Relaxed structures from a DFT study of interstitial Mo at the 90° Shockley partial in Si (Fd-3m)

They can include metastable forms and reference structures, such as a clean host or a free molecule. Learned potentials proposed many of the starting structures, and made any amorphous part.

The defect in the dipole's cell (MoSi576, charge +2, net moment 0.1 μB), relaxed in r2SCAN:
577
Lattice="18.8602 -18.9094 0.0129 21.0645 18.9094 -0.0214 0 0 15.3992" pbc="T T T"
Si 19.639 -16.148 0.018
Si 21.83 -15.349 0.02
Si 15.07 -12.992 0.014
Si 21.735 -12.99 0.015
Si 17.292 -12.2 0.016
Si 23.922 -12.163 0.014
Si 10.549 -9.864 0.016
Si 17.259 -9.835 0.013
Si 23.896 -9.821 0.012
Si 19.485 -9.051 0.013
Si 19.51 -6.69 0.014
Si 26.122 -6.703 0.013
Si 8.261 -5.884 0.009
Si 15.068 -5.896 0.006
Si 21.735 -5.899 0.016
Si 28.381 -3.582 0.039
Si 15.167 -3.53 0.005
Si 21.852 -3.54 0.009
Si 3.685 -2.757 0.02
Si 17.44 -2.756 0.006
Si 24.088 -2.749 0.002
Si 17.737 -0.406 0.015
Si 1.084 0.398 0.029
Si 19.974 0.399 -0.004
Si 20.26 2.749 0.006
Si 34.016 2.711 0.013
Si 7.338 2.788 0.003
Si 13.745 2.891 0.019
Si 29.33 3.432 0.046
Si 22.509 3.545 0.006
Si 15.954 3.601 0.008
Si 36.227 3.553 0.003
Si 29.362 5.83 0.02
Si 16.02 5.936 0.012
Si 22.619 5.904 0.004
Si 31.609 6.644 -0.002
Si 18.229 6.709 0.003
Si 24.863 6.678 0.006
Si 24.896 9.046 0.003
Si 11.642 9.053 -0.001
Si 18.252 9.056 0.004
Si 13.85 9.806 0.024
Si 20.461 9.849 -0.002
Si 27.131 9.827 0.013
Si 20.43 12.205 -0.003
Si 27.106 12.203 0.001
Si 22.638 12.995 -0.005
Si 22.54 15.355 -0.008
Si 18.11 16.138 -0.014
Si 28.331 -5.92 0.051
Si 30.59 -2.86 0.141
Si 3.349 -0.398 0.081
Si 7.63 0.425 0.072
Si 13.843 12.141 0.104
Si 13.349 0.61 0.264
Si 31.139 -0.611 0.662
Si 11.134 0.614 1.255
Si 33.343 -0.603 1.659
Si 11.72 -3.425 1.806
Si 10.578 2.865 1.761
Si 16.323 -16.143 1.94
Si 18.526 -15.343 1.943
Si 18.42 -12.986 1.939
Si 25.022 -12.962 1.925
Si 13.896 -12.253 1.937
Si 20.629 -12.198 1.938
Si 13.891 -9.86 1.93
Si 20.595 -9.841 1.934
Si 27.184 -9.824 1.912
Si 16.131 -9.061 1.94
Si 29.402 -9.099 1.931
Si 9.432 -9.041 1.942
Si 22.803 -9.042 1.937
Si 29.395 -6.78 1.949
Si 16.163 -6.685 1.943
Si 22.827 -6.691 1.936
Si 9.436 -6.637 1.93
Si 18.408 -5.906 1.94
Si 25.042 -5.907 1.932
Si 11.687 -5.824 1.869
Si 25.138 -3.555 1.93
Si 4.837 -3.536 1.948
Si 18.517 -3.542 1.941
Si 33.75 -2.892 1.923
Si 14.056 -2.702 1.909
Si 20.768 -2.75 1.931
Si 21.04 -0.397 1.916
Si 27.607 -0.424 1.888
Si 23.308 0.395 1.87
Si 37.71 0.406 1.912
Si 23.619 2.743 1.92
Si 4.075 2.759 1.935
Si 16.968 2.755 1.939
Si 32.733 3.389 1.928
Si 19.193 3.545 1.933
Si 25.912 3.494 1.917
Si 6.228 3.605 1.906
Si 12.712 3.726 1.923
Si 32.72 5.804 1.92
Si 19.3 5.901 1.929
Si 25.989 5.87 1.921
Si 12.735 6.033 1.935
Si 14.95 6.733 1.935
Si 21.523 6.697 1.928
Si 8.341 6.763 1.865
Si 28.269 9.029 1.937
Si 14.96 9.061 1.95
Si 21.559 9.057 1.926
Si 17.158 9.846 1.928
Si 23.784 9.845 1.925
Si 17.12 12.19 1.927
Si 23.76 12.211 1.923
Si 19.314 12.991 1.919
Si 25.983 13.007 1.926
Si 19.213 15.342 1.912
Si 21.401 16.145 1.914
Si 21.081 18.504 1.924
Si 31.581 -6.003 2.038
Si 27.352 -2.78 1.962
Si 7.061 -2.708 1.956
Si 14.529 -0.374 2.011
Si 4.48 0.413 2.001
Si 16.746 0.4 1.963
Si 30.385 2.646 2.028
Si 28.251 6.629 1.959
Si 31.576 -3.68 2.08
Si 6.792 -0.342 2.107
Si 29.806 0.34 2.32
Si 11.233 -0.343 3.463
Si 34.253 0.341 3.676
Si 9.469 3.68 3.696
Si 26.086 -9.07 3.842
Si 12.775 -9.031 3.846
Si 12.79 -6.631 3.825
Si 24.072 -2.755 3.849
Si 10.66 -2.65 3.754
Si 24.292 -0.401 3.825
Si 36.566 -0.413 3.782
Si 1.104 0.406 3.845
Si 26.508 0.375 3.778
Si 33.986 2.707 3.826
Si 13.685 2.781 3.83
Si 22.523 3.542 3.845
Si 36.21 3.535 3.834
Si 22.631 5.906 3.848
Si 9.448 6.005 3.767
Si 24.877 6.684 3.844
Si 24.913 9.06 3.845
Si 20.416 12.195 3.845
Si 27.15 12.251 3.846
Si 22.624 12.985 3.844
Si 22.522 15.343 3.838
Si 18.111 16.15 3.834
Si 19.646 -16.145 3.868
Si 21.834 -15.343 3.87
Si 15.063 -13.008 3.857
Si 21.731 -12.992 3.863
Si 17.287 -12.212 3.861
Si 23.925 -12.196 3.859
Si 10.547 -9.87 3.862
Si 23.887 -9.852 3.857
Si 17.26 -9.847 3.859
Si 19.486 -9.059 3.859
Si 19.518 -6.699 3.859
Si 26.086 -6.743 3.853
Si 28.3 -6.038 3.864
Si 15.05 -5.87 3.864
Si 21.742 -5.903 3.859
Si 8.325 -5.804 3.864
Si 28.331 -3.731 3.861
Si 34.82 -3.607 3.875
Si 15.127 -3.493 3.871
Si 21.847 -3.547 3.853
Si 8.312 -3.39 3.854
Si 3.66 -2.767 3.863
Si 17.42 -2.743 3.867
Si 3.335 -0.407 3.87
Si 17.721 -0.393 3.923
Si 13.429 0.424 3.903
Si 19.991 0.398 3.874
Si 20.273 2.75 3.855
Si 26.985 2.702 3.876
Si 7.294 2.891 3.858
Si 15.901 3.553 3.858
Si 29.357 5.822 3.913
Si 15.994 5.906 3.861
Si 31.608 6.636 3.853
Si 18.21 6.687 3.852
Si 11.641 6.77 3.855
Si 18.241 9.037 3.85
Si 11.637 9.09 3.863
Si 13.855 9.811 3.877
Si 20.449 9.838 3.851
Si 27.152 9.859 3.854
Si 13.849 12.133 3.906
Si 16.024 12.96 3.859
Si 30.462 -2.862 4.014
Si 29.323 3.422 3.976
Si 7.703 0.601 4.123
Si 29.907 -0.613 4.529
Si 9.907 0.605 5.124
Si 27.693 -0.609 5.521
Si 10.445 2.85 5.629
Si 11.71 -3.435 5.739
Si 33.415 -0.426 5.71
Si 37.699 0.398 5.701
Si 8.356 6.746 5.716
Si 21.104 18.511 5.741
Si 16.299 -16.152 5.784
Si 18.509 -15.355 5.791
Si 18.41 -12.995 5.789
Si 25.021 -12.946 5.797
Si 13.939 -12.205 5.782
Si 20.621 -12.208 5.789
Si 20.585 -9.851 5.787
Si 13.913 -9.829 5.77
Si 27.192 -9.831 5.761
Si 22.793 -9.059 5.781
Si 29.397 -9.066 5.798
Si 9.43 -9.047 5.789
Si 16.149 -9.047 5.781
Si 16.176 -6.68 5.778
Si 22.814 -6.713 5.784
Si 29.391 -6.745 5.808
Si 9.434 -6.647 5.786
Si 31.59 -5.99 5.816
Si 18.419 -5.904 5.78
Si 25.026 -5.941 5.778
Si 11.68 -5.832 5.763
Si 4.821 -3.552 5.779
Si 25.087 -3.606 5.778
Si 18.532 -3.545 5.781
Si 27.293 -2.89 5.758
Si 33.709 -2.787 5.778
Si 7.031 -2.709 5.77
Si 14.017 -2.696 5.818
Si 20.782 -2.749 5.78
Si 21.062 -0.399 5.791
Si 4.319 0.407 5.821
Si 16.586 0.406 5.846
Si 23.3 0.407 5.772
Si 16.955 2.748 5.784
Si 4.078 2.772 5.783
Si 23.601 2.756 5.78
Si 19.189 3.539 5.776
Si 25.874 3.529 5.781
Si 32.858 3.51 5.783
Si 6.237 3.628 5.801
Si 12.658 3.583 5.756
Si 12.702 5.929 5.766
Si 19.298 5.899 5.777
Si 25.974 5.895 5.78
Si 32.783 5.883 5.773
Si 14.915 6.694 5.787
Si 21.525 6.688 5.773
Si 28.23 6.663 5.809
Si 14.94 9.036 5.799
Si 21.559 9.05 5.773
Si 28.26 9.049 5.786
Si 17.149 9.814 5.776
Si 23.784 9.834 5.772
Si 17.129 12.156 5.766
Si 23.755 12.199 5.766
Si 19.313 12.99 5.769
Si 25.976 12.992 5.769
Si 19.219 15.348 5.761
Si 21.409 16.148 5.764
Si 31.584 -3.671 5.881
Si 6.527 -0.375 5.883
Si 14.264 -0.335 5.948
Si 30.634 2.681 5.885
Si 31.23 0.373 6.174
Si 9.813 -0.375 7.31
Si 26.774 0.334 7.537
Si 10.41 -2.683 7.596
Si 24.451 -0.405 7.638
Si 34.522 0.378 7.595
Si 9.464 3.674 7.588
Si 9.439 5.997 7.643
Si 19.64 -16.147 7.716
Si 21.831 -15.348 7.719
Si 15.07 -12.993 7.713
Si 21.736 -12.99 7.713
Si 17.292 -12.2 7.715
Si 23.923 -12.161 7.712
Si 10.549 -9.864 7.716
Si 17.26 -9.834 7.712
Si 23.898 -9.819 7.708
Si 12.784 -9.052 7.697
Si 19.486 -9.051 7.711
Si 26.107 -9.038 7.686
Si 12.813 -6.666 7.675
Si 19.511 -6.689 7.71
Si 26.132 -6.699 7.7
Si 8.261 -5.884 7.709
Si 15.068 -5.896 7.705
Si 21.737 -5.898 7.703
Si 28.344 -5.914 7.726
Si 28.384 -3.577 7.714
Si 34.817 -3.629 7.674
Si 8.186 -3.511 7.698
Si 15.167 -3.53 7.705
Si 21.854 -3.539 7.71
Si 3.685 -2.757 7.718
Si 17.44 -2.756 7.705
Si 24.091 -2.746 7.701
Si 17.737 -0.406 7.713
Si 36.73 -0.406 7.659
Si 1.085 0.398 7.726
Si 19.974 0.399 7.694
Si 20.26 2.749 7.705
Si 27.025 2.695 7.667
Si 34.017 2.711 7.71
Si 7.339 2.789 7.702
Si 13.745 2.892 7.716
Si 29.333 3.431 7.743
Si 22.509 3.545 7.704
Si 15.954 3.601 7.706
Si 36.227 3.552 7.702
Si 29.363 5.83 7.721
Si 16.019 5.937 7.708
Si 22.62 5.904 7.703
Si 31.609 6.645 7.697
Si 11.644 6.739 7.687
Si 18.228 6.709 7.703
Si 24.864 6.678 7.706
Si 24.896 9.046 7.702
Si 11.638 9.064 7.696
Si 18.252 9.057 7.705
Si 13.847 9.815 7.731
Si 20.46 9.849 7.698
Si 27.131 9.827 7.713
Si 13.848 12.155 7.7
Si 20.43 12.205 7.692
Si 27.105 12.204 7.7
Si 16.043 12.949 7.686
Si 22.638 12.995 7.693
Si 22.541 15.355 7.69
Si 18.114 16.139 7.685
Si 30.592 -2.855 7.837
Si 3.349 -0.398 7.779
Si 7.63 0.426 7.772
Si 13.348 0.61 7.963
Si 31.141 -0.616 8.36
Si 11.134 0.614 8.955
Si 33.351 -0.606 9.353
Si 11.72 -3.425 9.506
Si 10.578 2.865 9.46
Si 16.324 -16.142 9.639
Si 18.527 -15.343 9.642
Si 18.42 -12.986 9.638
Si 25.023 -12.959 9.623
Si 13.897 -12.253 9.637
Si 20.629 -12.197 9.636
Si 13.892 -9.861 9.629
Si 20.594 -9.841 9.633
Si 27.187 -9.818 9.607
Si 16.131 -9.061 9.639
Si 29.411 -9.1 9.643
Si 9.432 -9.041 9.642
Si 22.804 -9.042 9.633
Si 29.372 -6.779 9.642
Si 16.164 -6.685 9.641
Si 22.816 -6.691 9.627
Si 9.436 -6.637 9.63
Si 18.41 -5.906 9.637
Si 25.026 -5.895 9.599
Si 11.687 -5.824 9.569
Si 4.836 -3.535 9.647
Si 18.517 -3.542 9.641
Si 25.145 -3.548 9.632
Si 33.782 -2.891 9.627
Si 27.372 -2.787 9.644
Si 14.056 -2.702 9.608
Si 20.767 -2.75 9.63
Si 21.042 -0.397 9.612
Si 27.609 -0.425 9.584
Si 23.312 0.393 9.56
Si 37.714 0.408 9.61
Si 23.62 2.742 9.618
Si 4.075 2.761 9.633
Si 16.968 2.754 9.636
Si 32.736 3.388 9.627
Si 19.193 3.545 9.632
Si 25.914 3.491 9.614
Si 6.229 3.607 9.605
Si 12.712 3.725 9.621
Si 32.721 5.804 9.619
Si 19.3 5.901 9.629
Si 25.99 5.868 9.62
Si 12.736 6.032 9.631
Si 14.952 6.73 9.633
Si 21.524 6.697 9.627
Si 8.343 6.766 9.565
Si 28.268 9.029 9.637
Si 14.962 9.058 9.645
Si 21.56 9.057 9.626
Si 17.159 9.846 9.631
Si 23.784 9.845 9.625
Si 17.131 12.19 9.625
Si 23.76 12.211 9.622
Si 19.322 12.991 9.618
Si 25.983 13.007 9.625
Si 19.22 15.342 9.609
Si 21.406 16.146 9.613
Si 21.084 18.505 9.623
Si 31.659 -6.053 9.676
Si 7.06 -2.708 9.655
Si 14.529 -0.374 9.71
Si 4.48 0.413 9.699
Si 16.746 0.4 9.661
Si 30.389 2.646 9.727
Si 28.251 6.629 9.658
Si 31.585 -3.604 9.791
Si 6.792 -0.342 9.806
Si 29.805 0.336 10.019
Si 11.234 -0.344 11.162
Si 34.256 0.338 11.372
Si 9.468 3.677 11.396
Si 26.093 -9.078 11.542
Si 12.775 -9.031 11.546
Si 12.791 -6.631 11.524
Si 24.074 -2.756 11.549
Si 10.66 -2.65 11.454
Si 24.284 -0.401 11.522
Si 36.572 -0.41 11.482
Si 1.106 0.407 11.545
Si 26.5 0.372 11.471
Si 33.987 2.706 11.525
Si 13.686 2.78 11.528
Si 22.523 3.541 11.543
Si 36.212 3.534 11.534
Si 22.631 5.905 11.547
Si 9.447 6.001 11.466
Si 24.877 6.683 11.542
Si 18.244 9.036 11.55
Si 24.913 9.06 11.544
Si 20.42 12.195 11.546
Si 27.149 12.251 11.546
Si 22.627 12.986 11.545
Si 22.523 15.343 11.539
Si 18.129 16.155 11.535
Si 19.647 -16.143 11.568
Si 21.836 -15.342 11.569
Si 15.063 -13.008 11.557
Si 21.731 -12.989 11.562
Si 17.287 -12.212 11.56
Si 23.928 -12.196 11.558
Si 10.547 -9.87 11.562
Si 23.883 -9.85 11.557
Si 17.26 -9.846 11.559
Si 19.486 -9.06 11.558
Si 19.516 -6.698 11.557
Si 25.987 -6.745 11.551
Si 28.2 -6.11 11.583
Si 15.052 -5.87 11.564
Si 21.74 -5.902 11.556
Si 8.324 -5.805 11.563
Mo 30.495 -5.231 11.612
Si 28.336 -3.735 11.552
Si 34.841 -3.6 11.576
Si 15.126 -3.493 11.57
Si 21.847 -3.547 11.552
Si 8.312 -3.39 11.554
Si 3.661 -2.767 11.563
Si 17.419 -2.743 11.566
Si 3.336 -0.406 11.569
Si 17.722 -0.393 11.622
Si 13.43 0.423 11.602
Si 19.992 0.397 11.571
Si 20.273 2.749 11.554
Si 26.985 2.699 11.575
Si 7.294 2.889 11.557
Si 15.902 3.55 11.557
Si 29.357 5.821 11.612
Si 15.996 5.902 11.559
Si 31.608 6.635 11.552
Si 18.211 6.685 11.552
Si 11.642 6.756 11.554
Si 11.639 9.073 11.563
Si 13.854 9.784 11.577
Si 20.451 9.838 11.55
Si 27.152 9.859 11.553
Si 13.907 12.097 11.612
Si 16.052 12.974 11.56
Si 30.54 -2.735 11.697
Si 29.323 3.42 11.674
Si 7.703 0.6 11.823
Si 29.84 -0.557 12.266
Si 9.906 0.603 12.824
Si 27.645 -0.608 13.241
Si 10.445 2.847 13.329
Si 11.71 -3.435 13.439
Si 33.417 -0.427 13.408
Si 37.701 0.4 13.403
Si 8.356 6.743 13.416
Si 21.105 18.513 13.442
Si 16.299 -16.151 13.485
Si 18.509 -15.355 13.491
Si 18.41 -12.996 13.489
Si 25.02 -12.946 13.498
Si 13.939 -12.206 13.482
Si 20.62 -12.209 13.489
Si 20.582 -9.852 13.487
Si 13.913 -9.83 13.469
Si 27.194 -9.831 13.466
Si 22.792 -9.062 13.483
Si 29.408 -9.084 13.494
Si 9.43 -9.048 13.488
Si 16.148 -9.048 13.481
Si 29.343 -6.769 13.536
Si 16.177 -6.68 13.478
Si 22.796 -6.715 13.49
Si 9.434 -6.647 13.485
Si 18.42 -5.905 13.481
Si 25.003 -5.934 13.507
Si 11.681 -5.832 13.463
Si 4.821 -3.552 13.479
Si 25.091 -3.602 13.477
Si 18.53 -3.545 13.48
Si 27.311 -2.908 13.47
Si 33.729 -2.785 13.469
Si 7.031 -2.71 13.47
Si 14.017 -2.696 13.518
Si 20.78 -2.75 13.479
Si 21.06 -0.399 13.49
Si 4.319 0.407 13.522
Si 16.587 0.406 13.545
Si 23.296 0.406 13.472
Si 16.955 2.748 13.484
Si 4.078 2.772 13.483
Si 23.599 2.755 13.479
Si 19.189 3.537 13.476
Si 25.872 3.528 13.479
Si 32.86 3.508 13.483
Si 6.237 3.627 13.501
Si 12.659 3.578 13.456
Si 12.705 5.922 13.467
Si 19.298 5.897 13.477
Si 25.974 5.894 13.478
Si 32.782 5.882 13.473
Si 14.918 6.686 13.486
Si 21.525 6.688 13.472
Si 28.229 6.663 13.508
Si 14.945 9.025 13.5
Si 21.56 9.049 13.473
Si 28.26 9.049 13.485
Si 17.15 9.814 13.474
Si 23.785 9.833 13.471
Si 17.135 12.156 13.471
Si 23.755 12.199 13.467
Si 19.319 12.989 13.471
Si 25.976 12.992 13.469
Si 19.223 15.348 13.465
Si 21.412 16.149 13.465
Si 31.644 -6.045 13.587
Si 31.604 -3.655 13.583
Si 6.527 -0.376 13.583
Si 14.265 -0.335 13.647
Si 30.632 2.683 13.586
Si 31.235 0.374 13.885
Si 9.813 -0.376 15.009
Si 10.41 -2.683 15.296
Si 24.437 -0.405 15.347
Si 26.75 0.34 15.255
Si 34.517 0.377 15.298
Si 9.464 3.671 15.288
Si 9.439 5.994 15.344
Si 12.784 -9.052 15.397
Si 26.106 -9.041 15.39
Si 12.813 -6.666 15.374
Si 34.812 -3.628 15.381
Si 8.187 -3.511 15.398
Si 36.726 -0.406 15.359
Si 27.02 2.699 15.367
Si 11.645 6.731 15.386
Si 16.033 12.948 15.38
